Relaxed structures from a DFT study of the gas-phase ligand exchange Si(OCH3)4 + BH3 → SiH(OCH3)3 + BH2OCH3

They can include metastable forms and fragments. Learned potentials proposed many of the starting structures.

The reactants' complex (1 B, 4 C, 15 H, 4 O and 1 Si atoms, singlet), relaxed in ωB97X-D3(BJ):
25
pbc="F F F"
C 2.632 1.581 -0.38
H 2.607 2.094 0.595
H 3.673 1.323 -0.624
H 2.244 2.264 -1.154
O 1.876 0.377 -0.337
Si 0.285 0.371 -0.009
O -0.625 1.035 -1.167
C -0.986 0.376 -2.375
H -0.096 -0.008 -2.901
H -1.493 1.106 -3.022
H -1.671 -0.461 -2.165
O 0.048 1.137 1.387
C -1.195 1.6 1.907
H -1.853 1.955 1.1
H -0.984 2.43 2.597
H -1.701 0.789 2.451
O -0.042 -1.28 0.058
C 0.934 -2.284 0.387
H 0.544 -3.239 0.012
H 1.886 -2.031 -0.093
H 1.048 -2.333 1.479
B -1.574 -1.657 0.504
H -1.879 -2.583 -0.215
H -2.181 -0.63 0.281
H -1.495 -1.932 1.684
